Relaxed surfaces of Ta7Se2S (Cm)

Miller indices refer to the conventional cell with roughly a = 25.2 Å, b = 3.3 Å, c = 13.8 Å, beta = 109.9°. A slab's termination, or an adsorbate's site, needn't be the most stable one. Unless it was free, the lattice is the bulk crystal's, which may come from another functional.

A (20-1) slab (3 S, 6 Se and 21 Ta atoms), relaxed in r2SCAN+rVV10 with the first 11 atoms held:
30
Lattice="3.3383 0 0 1.6691 15.1582 0 0 0 24.3484" pbc="T T F"
Ta 3.338 14.015 10.209
Ta 1.669 2.244 10.717
Ta 1.669 5.592 11.044
Ta 1.669 8.932 11.33
Ta 1.669 12.283 11.661
Ta 3.338 0.42 12.06
Ta 3.338 3.742 12.505
Ta 3.338 7.064 12.677
Ta 3.338 10.411 13.034
Ta 3.338 13.736 13.416
Ta 1.669 1.912 13.882
Se 3.338 14.278 7.389
Se 1.669 2.528 7.86
Se 1.669 5.89 8.199
Ta 1.669 12.561 8.562
S 1.669 9.241 8.665
Ta 3.338 0.724 8.829
Ta 3.338 4.072 9.315
Ta 3.338 7.473 9.522
Ta 3.338 10.719 9.86
Ta 1.669 5.283 14.32
Ta 1.669 8.598 14.488
Ta 1.669 11.89 14.815
Ta 3.338 0.01 15.259
S 3.338 6.931 15.285
Ta 3.338 3.276 15.756
Se 3.338 10.099 15.9
Se 3.338 13.367 16.28
Se 1.669 1.447 16.722
S 1.669 4.721 16.784

A (313) slab (15 S, 30 Se and 105 Ta atoms), relaxed in r2SCAN+rVV10 with the first 30 atoms held:
150
Lattice="13.5384 0 0 -0.6376 17.0001 0 0 0 24.8083" pbc="T T F"
S 7.084 9.36 12.169
Ta 7.78 11.78 12.236
Ta 0 0 12.284
Ta 8.229 0.553 12.34
Se 2.272 1.375 12.285
Ta 10.794 1.708 12.306
Ta 13.379 2.864 12.283
Ta 2.492 4.006 12.283
Se 4.808 5.318 12.253
Ta 13.309 5.688 12.294
Ta 2.384 6.848 12.29
Ta 5.04 7.944 12.253
Ta 2.367 9.655 12.314
S 10.025 10.491 12.312
Ta 4.957 10.83 12.31
S 0.035 11.026 12.263
Ta 2.2 12.485 12.28
Ta 10.509 12.95 12.301
Ta 4.994 13.59 12.322
Se 12.743 14.361 12.312
Ta 7.665 14.687 12.295
Ta 10.261 15.824 12.261
Se 5.874 2.072 12.403
Ta 10.702 4.647 12.403
Ta -0.267 8.555 12.359
Se 2.629 15.088 12.363
Ta 4.957 16.429 12.364
Ta 8.123 3.526 12.459
Se 8.381 6.162 12.481
Ta 10.616 7.744 12.639
Se 6.881 9.487 7.011
Se 1.851 1.583 7.092
Se 4.302 5.579 7.055
Se 6.062 1.967 7.246
S 9.283 13.424 7.165
Se 8.58 5.999 7.312
S 2.923 15.025 7.29
Se 11.023 10.151 7.451
S 12.42 14.528 7.482
Ta 2.147 7.013 7.632
Ta 4.775 8.058 7.646
Ta 4.727 10.895 7.641
Ta 7.395 11.936 7.644
Ta 13.388 0.012 7.736
Ta 8.241 0.57 7.737
Ta 13.208 2.95 7.677
Ta 2.23 4.124 7.682
Ta 2.206 9.784 7.693
Ta 2.231 12.662 7.749
Ta 4.943 13.594 7.698
Ta 7.4 14.881 7.723
Ta 10.778 1.706 7.785
Ta 8.201 3.417 7.834
Ta 10.752 4.616 7.766
Ta 13.189 5.847 7.798
Ta 10.189 15.736 7.759
Ta 4.925 16.464 7.776
Ta 10.642 7.557 7.891
Ta 13.193 8.796 7.857
Ta 13.065 11.828 8.275
Se 3.507 3.368 9.836
Se 6.062 7.275 9.803
Ta 6.28 9.896 9.816
S 8.323 11.281 9.797
Ta 1.232 1.992 9.878
Ta 3.736 5.995 9.882
Ta 3.622 8.853 9.936
S 11.186 12.438 9.933
S 1.216 13.077 9.918
Ta 9.012 13.738 9.852
Ta 3.399 14.544 9.884
Ta 11.744 14.868 9.923
Se 0.471 16.341 9.909
Se 4.456 0.171 10.004
Ta 12.145 0.834 9.966
Ta 6.77 1.5 9.972
Se 7.037 4.127 10.042
Ta 1.067 4.902 9.964
Ta 0.993 7.737 10.026
Ta 3.589 11.698 9.996
Ta 6.215 12.794 9.98
Ta 6.213 15.607 10.03
Ta 8.898 16.677 10.018
Ta 9.437 2.607 10.051
Ta 12.007 3.767 10.064
Ta 9.248 5.588 10.053
Ta 11.892 6.721 10.115
Se 9.549 8.222 10.124
Ta 0.991 10.588 10.066
Ta 11.822 9.825 10.227
Ta 6.437 12.671 14.548
Ta 12.182 0.846 14.619
Ta 12.086 3.705 14.625
Ta 1.188 4.825 14.618
S 5.913 7.328 14.559
Ta 1.092 7.667 14.631
Ta 3.73 8.799 14.601
S 12.219 9.044 14.593
Ta 6.569 9.777 14.566
Ta 3.724 11.581 14.628
Ta 9.074 13.804 14.574
Ta 6.334 15.542 14.644
Ta 8.943 16.683 14.579
Ta 1.331 1.969 14.711
Ta 9.49 2.576 14.676
Se 3.647 3.291 14.655
Ta 3.866 5.924 14.671
Ta 0.869 10.519 14.676
Ta 9.372 10.928 14.73
Se 11.615 12.31 14.72
Se 1.325 13.12 14.744
Ta 3.654 14.422 14.741
Ta 11.748 14.949 14.701
Se 0.459 16.35 14.69
Se 4.538 0.067 14.787
Ta 6.803 1.484 14.807
Ta 9.429 5.467 14.766
Ta 11.991 6.563 14.779
S 8.813 8.498 14.843
Se 7.103 4.14 14.898
Ta 5.224 7.829 16.838
Ta -0.174 8.499 16.85
Ta 5.216 10.659 16.84
Ta 7.707 14.677 16.827
Ta 13.423 0.058 16.876
Ta 8.331 0.493 16.933
Ta 10.846 1.694 16.897
Ta 13.366 2.892 16.94
Ta 2.477 3.981 16.87
Ta 10.833 4.618 16.933
Ta -0.013 5.599 16.944
Ta 2.393 6.903 16.941
Ta 2.584 9.561 16.936
Ta 7.743 11.869 16.858
Ta 2.567 12.349 16.901
Ta 10.347 13.068 16.868
Ta 5.201 13.44 16.918
Ta 10.207 15.874 16.925
Ta 8.374 3.259 16.994
Ta 7.904 9.088 17.019
Ta 5.098 16.306 16.957
S 4.376 5.471 17.252
S 11.506 6.982 17.417
Se 0.377 10.95 17.416
Se 2.01 1.505 17.453
Se 12.43 14.553 17.472
Se 6.13 1.807 17.581
Se 9.95 10.59 17.562
Se 3.046 14.826 17.57
S 7.15 7.211 18.17

A (512) slab (15 S, 30 Se and 105 Ta atoms), relaxed in r2SCAN+rVV10 with the first 54 atoms held:
150
Lattice="15.0952 0 0 -0.2028 15.2856 0 0 0 26.2176" pbc="T T F"
Ta 2.8 3.578 10.995
Ta 11.533 11.694 11.119
Ta 14.729 15.159 11.073
Ta 8.51 8.109 11.224
S 13.736 12.849 11.205
Ta 5.537 4.447 11.321
Se 10.957 9.14 11.425
Ta 2.653 0.734 11.456
Se 7.943 5.549 11.535
Se 5.026 1.877 11.669
S 1.648 13.659 11.707
Se 8.466 2.224 12.218
Se 11.543 5.857 12.184
Se 14.53 9.613 12.157
S 5.199 13.788 12.205
Ta 10.924 3.287 12.447
Ta 13.929 7.048 12.438
Ta 7.51 14.987 12.405
Ta 1.808 10.946 12.491
Ta 4.559 11.409 12.572
Ta 13.655 4.098 12.733
Ta 1.516 7.858 12.684
Ta 10.587 0.487 12.787
Ta 7.29 12.194 12.841
Ta 4.224 8.578 12.894
Ta 1.23 4.947 12.993
Ta 13.353 1.268 13.08
Ta 9.983 13.064 13.133
Ta 6.936 9.432 13.191
Ta 0.955 2.095 13.349
Ta 3.918 5.796 13.268
Ta 12.884 13.677 13.426
Ta 9.688 10.212 13.472
Ta 6.664 6.626 13.578
S 11.89 11.366 13.559
Ta 3.691 2.965 13.675
Se 9.111 7.657 13.779
Ta 0.605 14.537 13.81
Se 6.098 4.067 13.889
Se 3.18 0.394 14.022
S 14.897 12.176 14.06
Se 9.698 4.375 14.538
Se 12.684 8.13 14.511
Se 6.621 0.741 14.571
S 3.353 12.306 14.559
Ta 9.078 1.804 14.8
Ta 12.084 5.565 14.792
Ta -0.037 9.464 14.845
Ta 5.665 13.504 14.759
Ta 2.714 9.926 14.926
Ta 14.766 6.376 15.038
Ta 11.81 2.616 15.087
Ta 8.539 14.29 15.141
Ta 5.445 10.712 15.195
Se 3.265 12.337 7.122
Se 12.497 4.937 7.198
Se 0.385 8.594 7.152
S 9.488 1.344 7.373
Ta 14.696 6.203 7.95
Ta 2.505 9.951 7.872
Ta 11.578 2.621 7.959
Ta 8.235 14.426 7.985
Ta 5.187 10.854 8.098
Ta 5.265 13.732 8.138
Ta 14.37 3.398 8.224
Ta 2.277 7.08 8.152
Ta 11.046 15.077 8.243
Ta 7.857 11.613 8.302
Ta 13.811 0.793 8.534
Ta 1.925 4.265 8.536
Ta 4.836 8.032 8.463
Se 12.518 10.759 8.504
Ta 10.495 12.459 8.529
S 0.281 14.384 8.516
Se 9.51 7.197 8.617
Ta 7.477 8.894 8.599
Ta 4.52 5.213 8.715
Se 6.593 3.555 8.758
Ta 13.253 13.199 8.85
Ta 1.559 1.358 8.933
Ta 10.187 9.668 8.948
S 3.648 0.007 9.053
Ta 7.204 6.071 9.061
Ta 4.307 2.376 9.171
Se 10.239 3.795 9.849
Se 13.303 7.402 9.803
Se 1.16 11.106 9.771
S 7.192 0.021 9.868
Ta 3.607 12.342 9.936
Ta 9.547 1.219 10.037
Ta 12.716 4.824 10.044
Ta 0.589 8.544 10.039
Ta 6.397 12.893 10.306
Ta 0.369 5.624 10.428
Ta 3.303 9.388 10.381
Ta 12.393 1.996 10.49
Ta 9.108 13.722 10.516
Ta 6.042 10.097 10.622
Ta 3.05 6.476 10.732
Ta 0.075 2.753 10.799
Ta 11.833 14.53 10.814
Ta 8.779 10.923 10.85
Ta 5.754 7.305 10.953
Ta 2.374 7.142 15.226
Ta 14.514 3.451 15.284
Ta 11.336 15.057 15.349
Ta 8.178 11.544 15.437
Ta 5.139 7.92 15.529
Ta 2.102 4.319 15.609
Ta 14.264 0.61 15.68
Ta 11.107 12.19 15.767
Ta 7.911 8.711 15.903
Ta 4.855 5.124 16.007
S 10.13 9.847 15.956
Ta 1.91 1.459 16.087
Se 7.33 6.131 16.184
Ta 13.933 13.093 16.24
Se 4.311 2.563 16.288
Se 1.245 14.168 16.44
S 13.234 10.713 16.592
Ta 7.347 0.249 17.039
Ta 10.348 3.881 17.004
Ta 13.38 7.575 16.959
Ta 3.95 12.025 17.02
Ta 0.912 8.526 17.187
Ta 13.045 4.761 17.293
Ta 10.079 1.027 17.365
Se 10.984 6.399 17.352
S 1.854 10.83 17.446
Ta 6.817 12.767 17.429
Se 4.779 14.435 17.351
Se 8.054 2.712 17.452
Ta 0.545 5.656 17.509
Ta 3.697 9.168 17.481
Ta 12.706 1.961 17.557
Ta 9.541 13.553 17.644
Ta 3.173 6.543 17.812
Ta 6.238 10.183 17.752
Ta 0.188 2.888 17.908
Ta 12.151 14.481 17.939
Ta 9.155 10.77 17.998
Ta 2.862 3.744 18.116
Ta 5.933 7.3 18.052
Ta 15.056 0.093 18.223
Ta 11.955 11.733 18.435
S 7.949 8.591 18.553
Se 5.044 5.015 18.865
Se 2.112 1.396 18.954
Se 14.036 13.09 19.149
S 10.746 10.238 19.733

A (312) slab (15 S, 30 Se and 105 Ta atoms), relaxed in r2SCAN+rVV10 with the first 56 atoms held:
150
Lattice="13.5384 0 0 -1.8723 15.1719 0 0 0 28.1126" pbc="T T F"
Se 3.574 3.627 11.712
Ta 12.075 3.999 11.695
Se 7.146 4.496 11.807
Ta 1.257 2.335 11.946
Ta 9.467 2.987 11.965
Ta 12.145 1.208 12.124
Ta 6.888 1.888 12.194
Ta 9.56 0.069 12.326
Se 4.639 0.443 12.365
Se -0.835 14.909 12.357
Ta 5.122 14.106 12.539
Ta 10.431 13.55 12.57
Ta 7.792 12.385 12.731
Ta 2.488 12.999 12.738
Ta 5.196 11.267 12.94
Se 0.159 11.674 12.945
Se 10.273 10.948 13.008
Ta 2.524 10.188 13.138
Ta 8.04 9.552 13.217
Ta 5.311 8.386 13.335
Ta -0.269 9.09 13.268
S 11.104 7.646 13.478
S 4.614 5.986 13.645
S 7.556 7.125 13.61
Ta 2.488 7.459 13.556
Ta -0.103 6.3 13.742
Ta 2.57 4.6 13.948
Ta 10.802 5.22 13.957
Ta -0.086 3.523 14.155
Ta 10.84 2.377 14.339
Se 2.339 2.006 14.356
Ta 8.146 4.463 14.36
Se 5.912 2.875 14.45
Ta 0.022 0.714 14.59
Ta 8.232 1.366 14.609
Ta 5.653 0.267 14.838
Ta 9.038 14.758 14.768
Se 11.468 13.287 15.001
Ta 6.452 13.619 14.97
Se 1.532 13.994 15.009
Ta 9.197 11.929 15.214
Ta 3.887 12.484 15.183
Ta 6.557 10.763 15.375
Ta 1.253 11.378 15.382
Ta 3.961 9.646 15.584
Se -1.076 10.053 15.589
Se 9.038 9.326 15.652
Ta 1.289 8.566 15.782
Ta 12.035 7.468 15.912
Ta 6.805 7.931 15.861
Ta 4.076 6.765 15.979
S 9.869 6.024 16.122
Ta 1.253 5.838 16.199
S 3.38 4.364 16.289
S 6.321 5.503 16.254
Ta 12.201 4.678 16.386
Se 2.952 14.754 7.359
Ta 7.191 0.858 7.696
Se 11.94 0.186 7.837
Ta 7.627 14.396 7.869
S 6.788 9.172 8.039
S 0.427 10.85 7.964
Ta 5.128 13.372 7.984
Ta 10.137 12.673 8.143
S 9.959 10.222 8.239
Ta 2.46 12.326 8.208
Ta 7.694 11.528 8.282
Ta 4.915 10.709 8.381
Se 4.389 5.304 8.506
Ta 2.45 9.474 8.575
Ta 4.898 7.81 8.775
Ta -0.263 8.565 8.761
Se 8.562 6.018 8.852
Ta 2.235 6.797 8.918
Ta -0.272 5.704 9.132
Se 1.931 1.468 9.26
Ta 2.306 4.02 9.408
Ta 10.752 4.74 9.394
Ta 10.578 7.818 9.398
Ta -0.297 2.939 9.456
Ta 10.707 1.818 9.649
Ta 8.236 3.474 9.623
Se 5.944 2.118 9.656
Ta 13.434 0.059 10.016
Ta 8.246 0.54 9.99
Ta 3.689 14.686 10.071
Ta 9.009 13.985 10.16
Se 11.511 12.599 10.298
Se 1.355 13.39 10.298
Ta 6.425 12.834 10.386
Ta 0.945 10.749 10.588
Ta 9.292 11.023 10.573
Ta 3.739 11.815 10.556
Ta 6.539 9.917 10.676
S 12.27 9.308 10.849
S 5.848 7.489 10.996
S 8.706 8.63 10.978
Ta 3.736 9.036 10.951
Ta 1.099 7.954 11.132
Ta 3.773 6.178 11.242
Ta 12.043 6.859 11.369
Ta 1.128 5.146 11.517
Ta 9.346 6.079 11.646
Ta 1.392 2.972 16.667
Ta 9.542 3.621 16.67
Ta 12.257 1.879 16.782
Ta 6.95 2.586 16.826
Se 1.166 0.369 17.043
Ta 9.615 0.783 16.954
Se 4.63 1.275 17.135
Ta 5.152 14.867 17.184
Ta 10.508 14.249 17.306
Ta 7.834 13.137 17.401
Ta 5.233 12.005 17.525
Ta 2.499 13.817 17.471
Se 10.291 11.639 17.696
Se 0.253 12.405 17.679
Ta 2.634 10.857 17.784
Ta 8.02 10.292 17.908
Ta 5.347 9.179 17.965
Ta 2.757 8.014 18.113
Ta -0.09 9.739 18.1
Ta 0.147 6.993 18.43
Se 7.824 7.692 18.392
Se 11.315 8.299 18.435
Ta 2.711 5.194 18.536
Ta 10.921 5.778 18.46
Ta 5.513 6.472 18.515
Ta -0.054 4.273 18.796
Ta 11.056 2.967 18.976
Ta 0.019 1.379 19.138
Ta 8.348 2.034 19.1
S 1.962 2.896 19.255
S 9.04 4.415 19.253
Ta 10.901 0.314 19.384
Ta 5.884 0.757 19.362
Ta 6.502 14.345 19.528
Ta 4.003 13.182 19.737
Ta 9.108 12.701 19.758
Ta 1.437 12.053 19.948
Ta 6.496 11.572 19.957
Ta 3.982 10.353 20.127
Se 11.215 14.215 20.125
Ta 1.495 9.131 20.206
Se 1.812 14.591 20.213
S 4.434 5.099 20.273
Ta 6.472 8.838 20.329
Ta 4.028 7.524 20.459
Se 8.691 10.318 20.717
Se -0.547 10.606 20.669

A (100) slab (3 S, 6 Se and 21 Ta atoms), relaxed in r2SCAN+rVV10 with the first 12 atoms held:
30
Lattice="3.3383 0 0 0 13.7519 0 0 0 26.6018" pbc="T T F"
S 0 13.744 11.74
Ta 1.669 7.239 12.121
Ta 0 9.594 12.096
Ta 0 4.817 12.184
Ta 1.669 11.942 12.238
Ta 1.669 2.199 12.325
Se 0 11.517 14.241
Ta 1.669 4.867 14.444
Ta 0 7.145 14.407
Ta 0 2.536 14.536
Ta 1.669 9.478 14.453
S 1.669 0.711 14.834
Ta 1.669 7.438 7.629
Ta 0 9.629 7.633
Se 0 5.366 7.79
S 1.669 11.546 8.084
Ta 0 7.306 9.849
Ta 1.669 4.852 9.911
Ta 1.669 9.619 9.884
Ta 0 11.945 9.962
Se 0 2.823 10.205
Se 0 9.132 16.518
Ta 0 0.337 16.668
Ta 1.669 2.502 16.83
Ta 0 4.767 16.79
Ta 1.669 7.077 16.778
Se 1.669 0.332 18.751
Se 0 6.675 18.897
Ta 0 2.448 19.1
Ta 1.669 4.602 19.059

A (312) slab (15 S, 30 Se and 105 Ta atoms), relaxed in r2SCAN+rVV10 with the first 55 atoms held:
150
Lattice="13.5384 0 0 -1.8723 15.1719 0 0 0 28.2592" pbc="T T F"
Ta 6.192 12.323 11.843
S 1.269 12.51 11.766
S 8.318 10.85 11.932
S 11.26 11.989 11.897
Ta 3.601 11.164 12.029
Ta 6.275 9.464 12.235
Ta 0.968 10.084 12.245
Ta 3.618 8.387 12.442
Se 6.043 6.87 12.644
Ta 1.006 7.241 12.627
Ta 11.85 9.327 12.648
Se 9.616 7.739 12.738
Ta 3.727 5.578 12.877
Ta 11.937 6.23 12.896
Ta 1.076 4.45 13.055
Ta 9.358 5.131 13.126
Se 3.506 2.979 13.288
Ta 12.029 3.312 13.257
Se 7.109 3.686 13.297
Ta 1.235 1.621 13.502
Ta 9.464 2.177 13.471
Ta 12.133 0.456 13.662
Ta 6.829 1.07 13.669
Se -0.796 14.191 13.94
Ta 7.665 14.51 13.872
Se 2.629 14.917 13.877
Ta 10.509 12.795 14.148
Ta 4.994 13.431 14.07
Ta 2.2 12.333 14.199
Ta 7.78 11.629 14.266
S 0.035 10.888 14.41
S 10.025 10.368 14.541
Ta 4.957 10.702 14.487
S 7.084 9.228 14.576
Ta 2.367 9.542 14.673
Ta 5.04 7.843 14.879
Ta -0.267 8.463 14.889
Ta 2.384 6.766 15.086
Se 4.808 5.248 15.288
Ta -0.229 5.62 15.271
Ta 10.616 7.705 15.292
Se 8.381 6.118 15.382
Ta 2.492 3.957 15.521
Ta 10.702 4.609 15.54
Ta -0.159 2.829 15.699
Ta 8.123 3.51 15.77
Se 2.272 1.358 15.932
Ta 10.794 1.69 15.901
Se 5.874 2.065 15.941
Ta 0 -0.001 16.146
Ta 8.229 0.555 16.115
Ta 9.026 14.006 16.306
Ta 3.722 14.62 16.313
Ta 6.431 12.888 16.516
Se 1.394 13.295 16.521
Se -1.272 10.655 7.188
Se 5.422 6.363 7.532
Se 9.814 6.73 7.656
Ta 0.923 9.677 7.938
Ta 3.442 7.911 8.02
Ta 11.847 8.296 8.013
Se 3.115 2.363 8.117
Se 7.287 2.78 8.175
Ta 0.943 6.693 8.172
Ta 3.452 4.932 8.318
Ta 12.01 5.443 8.322
Ta 0.916 3.8 8.492
Ta 9.417 4.287 8.56
Ta 12.016 2.59 8.774
Ta 9.47 1.491 8.896
S 9.315 12.51 8.943
Ta 1.107 0.926 9.006
S 2.887 14.052 8.993
Ta 6.796 0.414 9.104
S -1.089 13.621 9.162
Ta 10.205 14.848 9.204
Ta 7.414 14.031 9.275
Ta 4.969 12.723 9.428
Ta 2.22 11.656 9.586
Se 7.113 8.636 9.733
Ta 4.736 9.976 9.739
Ta 7.419 11.173 9.681
Ta -0.462 10.974 9.95
Ta 5.002 7.184 10.131
Ta 2.203 8.907 10.149
Se 10.761 9.375 10.102
Ta -0.411 7.891 10.319
Ta 2.312 6.1 10.46
Ta 10.509 6.756 10.463
Se 4.722 4.553 10.564
Se 8.259 5.359 10.623
Ta -0.287 4.969 10.728
Ta 2.469 3.197 10.812
Ta 10.671 3.835 10.88
Ta 8.015 2.74 10.987
Ta -0.164 2.085 11.081
Se 5.696 1.409 11.222
Se 2.351 0.602 11.27
Ta 10.773 0.952 11.303
Ta 3.426 13.952 11.546
Ta 11.753 14.365 11.5
Ta 6.217 15.072 11.469
Ta 9.03 13.216 11.583
Se 11.527 12.57 16.649
Ta 3.755 11.792 16.682
Ta 6.593 9.997 16.9
Ta 0.918 10.753 16.873
Ta 9.331 11.155 16.878
S 12.284 9.337 17.034
Ta 3.76 9.039 17.082
S 5.934 7.551 17.242
Ta 1.119 7.936 17.272
S 8.869 8.711 17.323
Ta 3.857 6.215 17.585
Ta 12.003 6.929 17.605
Ta 1.168 5.135 17.707
Ta 9.298 5.934 17.732
Ta 12.039 4.087 17.868
Se 3.581 3.592 17.965
Ta 9.476 3.012 18.143
Ta 1.244 2.316 18.201
Se 7.054 4.296 18.169
Ta 12.08 1.311 18.261
Ta 6.988 1.6 18.278
Ta 9.573 0.076 18.539
Ta 10.27 13.654 18.738
Ta 5.201 13.966 18.731
Se -0.964 14.948 18.703
Ta 2.574 12.913 18.812
Ta 7.713 12.378 18.887
Ta 5.228 11.167 19.035
Se 4.912 0.262 19.138
Ta -0.093 9.128 19.335
Ta 2.619 10.165 19.28
Ta 5.279 8.343 19.44
Ta 7.935 9.634 19.369
Se 0.417 11.633 19.54
Ta 2.443 7.53 19.675
Se 9.979 11.229 19.666
Ta 0.011 6.276 19.899
Ta 10.791 5.399 19.989
Ta 2.412 4.627 20.059
Ta 8.173 5.476 20.096
S 11.571 7.752 20.139
S 4.383 6.089 20.219
Ta -0.304 3.592 20.306
Ta 10.7 2.495 20.366
Ta 13.002 0.932 20.584
S 7.357 7.715 20.757
Se 1.89 2.237 20.927

A (112) slab (12 S, 24 Se and 84 Ta atoms), relaxed in r2SCAN+rVV10 with the first 44 atoms held:
120
Lattice="12.6886 0 0 -3.7543 14.8188 0 0 0 26.5161" pbc="T T F"
Ta 10.2 2.951 11.117
Ta 3.621 8.31 11.185
Se -3.045 13.858 11.345
Ta 7.349 4.429 11.51
Ta 0.769 9.665 11.509
Ta 10.75 0.153 11.565
Se 3.813 5.732 11.701
S -1.72 10.708 11.714
Ta 7.902 1.531 11.902
Ta 1.226 6.936 11.982
Ta 7.7 12.219 12.062
Se 5.389 2.737 12.195
Ta -1.602 8.292 12.31
Ta 4.666 13.565 12.353
Ta 1.78 4.187 12.457
S 7.623 9.775 12.612
Ta 5.53 0.13 12.688
Ta -1.123 5.498 12.749
Ta 5.227 10.743 12.79
Se 1.985 1.606 12.974
Ta 2.254 12.187 13.145
Ta -0.609 2.762 13.226
Ta 8.692 7.246 13.29
S 4.923 8.297 13.304
Se -0.269 13.368 13.422
Ta 9.223 4.199 13.596
Ta 2.654 9.499 13.632
Ta 0 -0.001 13.703
Se 6.747 5.41 13.896
Ta -0.287 10.772 13.896
Ta 9.761 1.336 14.005
Ta 3.182 6.695 14.073
Se 9.205 12.243 14.233
Ta 6.91 2.814 14.399
Ta 0.329 8.05 14.397
Ta 6.557 13.357 14.453
Se 3.374 4.117 14.589
S -2.159 9.093 14.602
Ta 3.708 14.734 14.791
Ta 0.787 5.321 14.87
Ta 7.261 10.603 14.95
Se 4.95 1.122 15.083
Ta 10.647 6.677 15.198
Ta 4.227 11.95 15.241
S 5.46 11.404 7.27
Se 7.026 0.713 7.554
Ta 0.18 6.145 7.712
Se 7.804 8.319 7.822
Se 0.676 0.72 7.985
Ta 3.755 12.919 7.98
Ta 0.592 3.438 8.053
Ta 10.214 7.652 8.105
Ta 1.163 13.964 8.313
Ta 10.638 4.706 8.358
Ta 4.021 9.932 8.434
Se 3.948 7.365 8.54
Ta 1.46 11.247 8.644
S -0.817 12.314 8.624
Ta 11.13 1.92 8.747
Ta 7.873 5.957 8.767
Ta 8.407 3.109 8.992
Se 5.996 4.194 8.965
Ta 1.558 8.545 9.091
Ta 8.01 13.946 9.312
Ta -1.09 9.879 9.394
Ta 8.952 0.318 9.49
Ta 2.132 5.802 9.542
S 8.081 11.461 9.686
Ta 6.077 1.714 9.867
Ta 5.683 12.3 9.928
Se 2.389 3.212 9.97
Ta -0.684 7.141 10.012
Ta 9.149 8.862 10.314
Ta -0.196 4.399 10.391
S 5.437 9.826 10.426
Ta 2.77 13.76 10.371
Se 3.986 0.206 10.463
Ta 0.435 1.595 10.75
Ta 9.645 5.833 10.753
Ta 3.166 11.071 10.774
Se 7.148 7.007 11.031
Ta 0.197 12.387 11.006
Ta 1.392 2.563 15.409
Ta 11.132 3.92 15.588
Ta 1.274 13.353 15.615
S 7.261 8.164 15.662
Ta 4.814 9.114 15.656
Ta 8.246 5.376 16.01
Ta 1.808 10.598 15.955
Se -2.199 14.791 15.957
Ta 11.627 1.17 16.083
S 4.504 6.67 16.233
Ta 8.822 2.548 16.403
Ta 2.237 7.932 16.385
Se -0.765 11.784 16.388
Ta 8.425 13.252 16.523
Se 6.303 3.696 16.848
Ta -0.606 9.21 16.792
Ta 2.679 5.173 16.936
Ta 5.507 14.546 16.862
Ta 6.589 1.021 17.142
Ta 0.07 6.464 17.279
Ta 6.032 11.742 17.298
Se 8.528 10.853 17.561
Ta 3.31 13.032 17.574
Ta 0.24 3.757 17.744
S 10.493 7.594 17.711
Ta 6.64 9.1 17.836
Ta 10.316 5.125 17.941
Se 2.704 2.788 17.958
Ta 3.742 10.314 18.002
Ta 0.669 1.13 18.058
Ta 1.06 11.56 18.287
Ta 10.595 2.327 18.387
Ta 4.049 7.625 18.424
Se 1.083 14.278 18.355
Ta 8.223 3.917 18.599
Ta 1.394 8.916 18.693
Se 7.487 14.554 18.687
S 6.147 7.524 19.525

A (001) slab (3 S, 6 Se and 21 Ta atoms), relaxed in r2SCAN+rVV10 with the first 11 atoms held:
30
Lattice="3.3383 0 0 -1.6691 12.5784 0 0 0 27.1992" pbc="T T F"
Ta 0 10.402 11.475
Ta 1.669 5.357 12.002
Ta 0 0 12.384
Ta 0 7.528 12.841
Se 1.669 1.78 13.431
Ta 1.669 9.625 13.698
Se 0 4.993 14.037
Ta 0 11.743 14.563
Ta 1.669 6.749 15.18
Ta 0 1.353 15.431
Ta 0 8.861 15.997
S 0 4.886 6.91
S 0 11.234 7.429
Ta 1.669 6.804 7.687
Ta 0 9.007 8.415
Ta 1.669 4.442 8.774
Ta 1.669 11.243 9.246
Ta 0 6.305 9.894
Se 1.669 0.438 10.334
Se 0 3.625 10.726
Ta 1.669 8.344 10.67
Se 1.669 3.071 16.74
Ta 1.669 10.92 16.749
Se 0 6.316 17.275
Ta 1.669 0.38 17.512
Ta 1.669 8.196 18.175
Ta 0 2.223 18.693
Ta 0 10.211 18.996
Ta 1.669 12.425 19.7
S 1.669 1.774 20.544
